Relaxed point defects in ZnTeGa4As4 (I-4)

Each is one defect in a periodic cell, named by the atoms that it adds and removes. Nearby atoms may have rearranged, and its site needn't be the most stable one. Unless it was free, the lattice is the bulk crystal's, which may come from another functional.

One Zn vacancy (As24Ga24Te6Zn5), relaxed in r2SCAN:
59
Lattice="4.5551 4.5551 8.6481 0 0 17.2963 18.2203 0 17.2963" pbc="T T T"
Te 4.534 0.022 4.323
Zn 0 0 5.759
Ga 3.616 2.009 5.988
As 1.77 0.937 7.207
Ga 6.496 1.037 8.427
Te 4.558 0.01 10.085
As 8.175 1.776 10.082
Ga 7.107 3.623 11.313
Zn 9.11 0 11.512
Zn 0 0 11.552
Ga 3.541 2.012 11.661
As 1.773 0.923 12.985
As 10.881 0.922 12.961
As 5.471 2.785 12.955
Ga 6.512 0.984 14.241
Ga 10.08 2.608 14.558
As 8.186 1.777 15.849
As 11.888 3.642 15.846
Te 4.55 0.008 15.851
Ga 7.143 3.585 17.133
Zn 9.11 0 17.288
Ga 3.525 1.946 17.51
Ga 12.692 1.962 17.451
As 1.633 0.879 18.616
As 10.881 0.921 18.733
As 5.471 2.784 18.743
As 14.6 2.779 18.73
Ga 15.669 0.932 19.961
Ga 6.506 0.979 20.023
Ga 10.083 2.6 20.334
As 8.182 1.777 21.627
As 17.304 1.77 21.603
As 11.894 3.633 21.61
Ga 7.094 3.549 22.942
Ga 16.263 3.571 22.889
Zn 9.11 0 23.056
Ga 12.695 1.947 23.206
As 10.888 0.914 24.494
As 14.589 2.778 24.497
Te 18.225 4.547 24.499
As 5.426 2.938 24.635
Ga 15.632 0.97 25.781
Ga 10.084 2.593 26.099
Ga 19.25 2.609 26.158
As 21.142 3.676 27.264
As 17.305 1.771 27.391
As 11.894 3.634 27.381
Ga 16.27 3.576 28.671
Ga 12.692 1.956 28.982
As 14.594 2.778 30.276
Te 18.242 4.533 30.268
Ga 15.681 1.006 31.59
Ga 19.159 2.547 31.932
As 21.005 3.618 33.152
As 17.349 1.617 33.283
Ga 16.279 3.518 34.371
Te 18.218 4.546 36.03
Ga 19.234 2.543 37.605
As 21.002 3.632 38.93
